Relaxed structures: Cmcm Hf3AlN(001) on Im-3m Nb(110)

5 cells of Hf3AlN(001) on 12 of Nb(110), with [5-10] along [2-21]; the film is strained by +0.8% and −2.0% in the plane and +0.9% along its normal. The learned potential PET-MAD placed the film on the substrate, for up to three pairs of terminations. DFT then relaxed up to 6 Å on each side of the interface, with the rest of the substrate held and the rest of the film rigid, and the same atoms of each slab alone.

The interface (15 Al, 45 Hf, 15 N and 60 Nb atoms), relaxed in r2SCAN+rVV10:
135
Lattice="-5.7058 8.0692 0 -5.7058 -8.0692 0 0 0 38.4" pbc="T T F"
Nb -6.659 -5.383 7.685
Nb -3.806 -5.383 7.685
Nb -7.61 -2.694 7.685
Nb -4.757 -2.694 7.685
Nb -1.904 -2.694 7.685
Nb -8.561 -0.004 7.685
Nb -5.708 -0.004 7.685
Nb -2.855 -0.004 7.685
Nb -0.002 -0.004 7.685
Nb -6.659 2.686 7.685
Nb -3.806 2.686 7.685
Nb -4.757 5.376 7.685
Nb -4.757 -6.726 9.911
Nb -5.708 -4.036 9.911
Nb -2.855 -4.036 9.911
Nb -9.512 -1.346 9.911
Nb -6.659 -1.346 9.911
Nb -3.806 -1.346 9.911
Nb -0.953 -1.346 9.911
Nb -7.61 1.343 9.911
Nb -4.757 1.343 9.911
Nb -1.904 1.343 9.911
Nb -5.708 4.033 9.911
Nb -2.855 4.033 9.911
Nb -6.657 -5.38 12.258
Nb -3.804 -5.38 12.258
Nb -7.608 -2.69 12.258
Nb -4.755 -2.69 12.258
Nb -1.902 -2.69 12.258
Nb -8.559 0 12.258
Nb -5.706 0 12.258
Nb -2.853 0 12.258
Nb 0 0 12.258
Nb -6.657 2.69 12.258
Nb -3.804 2.69 12.258
Nb -4.755 5.38 12.258
Nb -3.762 -1.283 14.418
Nb -5.751 -4.077 14.486
Nb -6.755 -1.338 14.468
Nb -8.468 4.019 14.543
Nb -6.579 6.72 14.531
Nb -4.758 -6.689 14.585
Nb -9.547 -1.304 14.626
Nb -4.784 1.323 14.553
Nb -1.935 1.332 14.618
Nb -7.67 1.388 14.591
Nb -5.628 3.985 14.577
Nb -2.897 3.981 14.632
Nb -4.67 -2.624 16.347
Nb -6.131 -0.089 16.721
Nb -0.385 0.145 16.824
Nb -7.484 -2.645 16.934
Nb -7.118 5.272 16.878
Nb -6.698 -5.204 16.977
Nb -6.626 2.592 16.955
Nb -4.387 5.282 17.037
Nb -3.788 -5.043 17.056
Nb -3.747 2.229 17.148
Nb -3.112 -0.606 17.242
Nb -8.998 0.244 17.198
Hf -5.297 -2.814 19.055
Hf -5.285 -6.113 19.245
Hf -5.272 0.478 19.227
Hf -5.361 6.896 19.21
Hf -5.355 3.671 19.262
N -3.842 -4.485 19.427
N -3.791 -1.119 19.458
N -9.476 0.351 19.486
N -3.836 2.115 19.487
N -3.901 5.291 19.489
Hf -8.072 -4.367 19.639
Hf -2.408 -2.822 19.616
Hf -8.055 -1.241 19.698
Hf -2.283 0.532 19.702
Hf -8.034 2.01 19.687
Al -6.681 -5.971 21.707
Hf -4.252 -4.399 21.68
Al -6.645 -2.82 21.66
Hf -4.26 -1.193 21.674
Al -1.002 -1.201 21.679
Hf -9.992 0.418 21.701
Al -6.67 0.416 21.69
Hf -4.277 2.062 21.709
Al -6.715 3.671 21.701
Hf -4.294 5.269 21.715
Hf -8.075 -4.403 23.583
Hf -2.374 -2.797 23.598
Hf -8.068 -1.188 23.563
Hf -2.367 0.435 23.565
Hf -8.074 2.039 23.578
N -3.847 -4.411 23.923
N -3.847 -1.183 23.923
N -9.553 0.431 23.923
N -3.847 2.045 23.923
N -3.847 5.272 23.923
Hf -5.319 -6.024 24.273
Hf -5.319 -2.796 24.273
Hf -5.319 0.432 24.273
Hf -5.319 3.66 24.273
Hf -5.319 6.887 24.273
Al -6.752 -4.411 26.137
Hf -3.403 -4.409 26.145
Hf -9.109 -2.795 26.145
Al -6.752 -1.184 26.137
Hf -3.403 -1.181 26.145
Hf -9.109 0.433 26.145
Al -1.046 0.43 26.137
Al -6.752 2.044 26.137
Hf -3.403 2.046 26.145
Al -6.752 5.272 26.137
Hf -5.332 -6.024 28.014
Hf -5.332 -2.796 28.014
Hf -5.332 0.431 28.014
Hf -5.332 3.659 28.014
Hf -5.332 6.887 28.014
N -3.861 -4.41 28.332
N -3.861 -1.182 28.332
N -9.567 0.432 28.332
N -3.861 2.046 28.332
N -3.861 5.274 28.332
Hf -8.078 -4.41 28.723
Hf -2.372 -2.796 28.723
Hf -8.078 -1.182 28.723
Hf -2.372 0.431 28.723
Hf -8.078 2.045 28.723
Hf -4.331 -4.41 30.479
Hf -4.331 -1.182 30.479
Hf -10.037 0.432 30.479
Hf -4.331 2.045 30.479
Hf -4.331 5.273 30.479
Al -6.735 -6.023 30.71
Al -6.735 -2.796 30.71
Al -1.029 -1.182 30.71
Al -6.735 0.432 30.71
Al -6.735 3.66 30.71

The strained slab of Cmcm Hf3AlN(001) alone (15 Al, 45 Hf and 15 N atoms), relaxed in r2SCAN+rVV10:
75
Lattice="-5.7058 8.0692 0 -5.7058 -8.0692 0 0 0 25.6" pbc="T T F"
Hf -5.387 -6.021 7.042
Hf -5.387 -2.793 7.042
Hf -5.387 0.434 7.042
Hf -5.387 3.662 7.042
Hf -5.387 6.89 7.043
N -3.933 -4.407 7.207
N -3.933 -1.18 7.207
N -9.639 0.434 7.207
N -3.933 2.048 7.207
N -3.933 5.276 7.207
Hf -8.152 -4.407 7.661
Hf -2.446 -2.793 7.661
Hf -8.152 -1.18 7.661
Hf -2.446 0.434 7.661
Hf -8.152 2.048 7.661
Al -6.718 -6.021 9.532
Hf -4.353 -4.407 9.543
Al -6.718 -2.794 9.532
Hf -4.353 -1.18 9.543
Al -1.013 -1.18 9.532
Hf -10.058 0.434 9.543
Al -6.718 0.434 9.532
Hf -4.353 2.048 9.543
Al -6.718 3.662 9.532
Hf -4.353 5.276 9.543
Hf -8.103 -4.407 11.412
Hf -2.397 -2.794 11.412
Hf -8.103 -1.18 11.412
Hf -2.397 0.434 11.412
Hf -8.103 2.048 11.412
N -3.876 -4.408 11.762
N -3.876 -1.18 11.762
N -9.582 0.434 11.762
N -3.876 2.047 11.762
N -3.876 5.275 11.762
Hf -5.347 -6.021 12.112
Hf -5.347 -2.793 12.112
Hf -5.347 0.435 12.112
Hf -5.347 3.663 12.112
Hf -5.347 6.89 12.112
Al -6.781 -4.409 13.976
Hf -3.431 -4.406 13.985
Hf -9.137 -2.792 13.985
Al -6.781 -1.181 13.976
Hf -3.431 -1.178 13.985
Hf -9.137 0.436 13.985
Al -1.075 0.433 13.976
Al -6.781 2.047 13.976
Hf -3.431 2.049 13.985
Al -6.781 5.275 13.976
Hf -5.36 -6.021 15.854
Hf -5.36 -2.794 15.854
Hf -5.36 0.434 15.854
Hf -5.36 3.662 15.854
Hf -5.36 6.889 15.854
N -3.89 -4.407 16.172
N -3.89 -1.179 16.172
N -9.595 0.435 16.172
N -3.89 2.049 16.172
N -3.89 5.277 16.172
Hf -8.106 -4.407 16.563
Hf -2.4 -2.793 16.563
Hf -8.106 -1.179 16.563
Hf -2.4 0.434 16.563
Hf -8.106 2.048 16.563
Hf -4.36 -4.407 18.319
Hf -4.36 -1.179 18.319
Hf -10.066 0.434 18.319
Hf -4.36 2.048 18.319
Hf -4.36 5.276 18.319
Al -6.764 -6.02 18.549
Al -6.764 -2.793 18.549
Al -1.058 -1.179 18.549
Al -6.764 0.435 18.549
Al -6.764 3.663 18.549

The interface (15 Al, 45 Hf, 15 N and 60 Nb atoms), relaxed in r2SCAN+rVV10:
135
Lattice="-5.7058 8.0692 0 -5.7058 -8.0692 0 0 0 38.4" pbc="T T F"
Nb -6.659 -5.383 7.681
Nb -3.806 -5.383 7.681
Nb -7.61 -2.694 7.681
Nb -4.757 -2.694 7.681
Nb -1.904 -2.694 7.681
Nb -8.561 -0.004 7.681
Nb -5.708 -0.004 7.681
Nb -2.855 -0.004 7.681
Nb -0.002 -0.004 7.681
Nb -6.659 2.686 7.681
Nb -3.806 2.686 7.681
Nb -4.757 5.376 7.681
Nb -4.757 -6.726 9.906
Nb -5.708 -4.036 9.906
Nb -2.855 -4.036 9.906
Nb -9.512 -1.346 9.906
Nb -6.659 -1.346 9.906
Nb -3.806 -1.346 9.906
Nb -0.953 -1.346 9.906
Nb -7.61 1.343 9.906
Nb -4.757 1.343 9.906
Nb -1.904 1.343 9.906
Nb -5.708 4.033 9.906
Nb -2.855 4.033 9.906
Nb -6.657 -5.38 12.253
Nb -3.804 -5.38 12.253
Nb -7.608 -2.69 12.253
Nb -4.755 -2.69 12.253
Nb -1.902 -2.69 12.253
Nb -8.559 0 12.253
Nb -5.706 0 12.253
Nb -2.853 0 12.253
Nb 0 0 12.253
Nb -6.657 2.69 12.253
Nb -3.804 2.69 12.253
Nb -4.755 5.38 12.253
Nb -3.833 -1.343 14.521
Nb -4.809 1.34 14.502
Nb -10.381 1.407 14.503
Nb -1.869 1.35 14.52
Nb -2.843 4.022 14.533
Nb -6.596 6.723 14.539
Nb -5.748 -4.03 14.571
Nb -2.847 -3.979 14.581
Nb -6.676 -1.37 14.613
Nb -9.436 -1.346 14.553
Nb -7.611 1.383 14.617
Nb -5.73 4.088 14.558
Nb -10.973 0.019 16.718
Nb -2.706 0.089 16.698
Nb -4.058 2.587 16.661
Nb -3.909 -5.182 16.838
Nb -6.774 -5.632 16.91
Nb -4.81 -2.572 16.927
Nb -5.65 0.034 16.9
Nb -4.711 5.315 16.858
Nb -1.867 -2.44 16.973
Nb -7.68 -2.938 17.136
Nb -8.295 0.029 17.123
Nb -6.92 2.907 17.069
Al -0.752 -0.248 19.048
Al -6.03 -4.516 19.194
Al -6.223 -1.598 19.171
Al -6.113 4.646 19.241
Hf -3.475 -3.305 19.331
Hf -9.489 -1.637 19.349
Hf -3.721 -0.139 19.323
Hf -9.628 1.499 19.339
Al -6.092 1.511 19.25
Hf -3.541 3.23 19.269
Hf -1.735 1.555 21.141
Hf -7.489 -3.236 21.242
Hf -1.763 -1.692 21.25
Hf -7.503 -0.049 21.205
Hf -7.473 3.119 21.224
N -3.224 3.171 21.532
N -3.244 -3.309 21.594
N -8.98 -1.659 21.566
N -3.244 -0.057 21.564
N -8.981 1.551 21.557
Hf -4.735 -4.89 21.841
Hf -4.718 -1.679 21.832
Hf -10.474 -0.059 21.843
Hf -4.696 1.558 21.823
Hf -4.724 4.77 21.849
Al -6.14 -6.5 23.749
Al -6.134 -0.055 23.74
Al -6.129 3.153 23.749
Al -6.133 -3.277 23.758
Hf -2.784 -3.296 23.772
Hf -8.505 -1.666 23.766
Hf -2.773 -0.053 23.758
Hf -8.508 1.55 23.766
Hf -2.78 3.169 23.756
Al -6.128 6.385 23.767
Hf -4.724 -4.9 25.643
Hf -4.724 -1.673 25.643
Hf -10.43 -0.059 25.643
Hf -4.724 1.555 25.643
Hf -4.724 4.783 25.643
N -3.251 -3.288 25.99
N -8.957 -1.674 25.99
N -3.251 -0.06 25.99
N -8.957 1.554 25.99
N -3.251 3.167 25.99
Hf -7.479 -3.285 26.321
Hf -1.774 -1.672 26.321
Hf -7.479 -0.058 26.321
Hf -1.774 1.556 26.321
Hf -7.479 3.17 26.321
Al -6.08 -4.898 28.224
Hf -3.675 -3.285 28.216
Hf -9.38 -1.671 28.216
Al -6.08 -1.67 28.224
Hf -3.675 -0.057 28.216
Al -0.375 -0.056 28.224
Hf -9.38 1.557 28.216
Al -6.08 1.558 28.224
Hf -3.675 3.171 28.216
Al -6.08 4.785 28.224
Hf -7.51 -3.284 30.128
Hf -1.804 -1.671 30.128
Hf -7.51 -0.057 30.128
Hf -1.804 1.557 30.128
Hf -7.51 3.171 30.128
N -3.302 -3.282 30.559
N -9.008 -1.668 30.559
N -3.302 -0.054 30.559
N -9.008 1.56 30.559
N -3.302 3.174 30.559
Hf -4.745 -4.896 30.701
Hf -4.745 -1.669 30.701
Hf -10.451 -0.055 30.701
Hf -4.745 1.559 30.701
Hf -4.745 4.787 30.701

The strained slab of Cmcm Hf3AlN(001) alone (15 Al, 45 Hf and 15 N atoms), relaxed in r2SCAN+rVV10:
75
Lattice="-5.7058 8.0692 0 -5.7058 -8.0692 0 0 0 25.6" pbc="T T F"
Al -6.051 -4.883 7.06
Al -6.051 -1.655 7.06
Al -0.345 -0.042 7.06
Al -6.051 1.573 7.06
Al -6.05 4.8 7.06
Hf -3.659 -3.269 7.284
Hf -9.365 -1.655 7.284
Hf -3.66 -0.041 7.284
Hf -9.366 1.573 7.284
Hf -3.66 3.186 7.284
Hf -7.436 -3.269 9.025
Hf -1.73 -1.655 9.025
Hf -7.436 -0.041 9.025
Hf -1.73 1.573 9.025
Hf -7.436 3.186 9.025
N -3.238 -3.269 9.415
N -8.944 -1.655 9.415
N -3.238 -0.041 9.415
N -8.944 1.573 9.415
N -3.238 3.187 9.415
Hf -4.711 -4.883 9.759
Hf -4.711 -1.655 9.759
Hf -10.416 -0.041 9.759
Hf -4.711 1.573 9.759
Hf -4.711 4.8 9.759
Al -6.14 -6.497 11.62
Al -6.14 -3.269 11.62
Hf -2.783 -3.269 11.616
Hf -8.489 -1.655 11.616
Al -6.14 -0.041 11.62
Hf -2.783 -0.041 11.616
Hf -8.489 1.573 11.616
Al -6.14 3.187 11.62
Hf -2.783 3.187 11.616
Al -6.14 6.414 11.62
Hf -4.712 -4.883 13.497
Hf -4.712 -1.655 13.497
Hf -10.418 -0.041 13.497
Hf -4.712 1.573 13.497
Hf -4.712 4.801 13.497
N -3.239 -3.27 13.843
N -8.945 -1.656 13.843
N -3.239 -0.042 13.843
N -8.945 1.571 13.843
N -3.239 3.185 13.843
Hf -7.467 -3.268 14.174
Hf -1.761 -1.654 14.174
Hf -7.467 -0.04 14.174
Hf -1.761 1.574 14.174
Hf -7.467 3.188 14.174
Al -6.068 -4.88 16.077
Hf -3.662 -3.267 16.069
Hf -9.368 -1.653 16.069
Al -6.068 -1.652 16.077
Hf -3.662 -0.039 16.069
Al -0.362 -0.038 16.077
Hf -9.368 1.575 16.069
Al -6.068 1.575 16.077
Hf -3.662 3.188 16.069
Al -6.068 4.803 16.077
Hf -7.497 -3.267 17.982
Hf -1.792 -1.653 17.982
Hf -7.497 -0.039 17.982
Hf -1.792 1.575 17.982
Hf -7.497 3.189 17.982
N -3.29 -3.264 18.413
N -8.995 -1.65 18.413
N -3.29 -0.036 18.413
N -8.995 1.577 18.413
N -3.29 3.191 18.413
Hf -4.733 -4.879 18.555
Hf -4.733 -1.651 18.555
Hf -10.439 -0.037 18.555
Hf -4.733 1.577 18.555
Hf -4.733 4.804 18.555
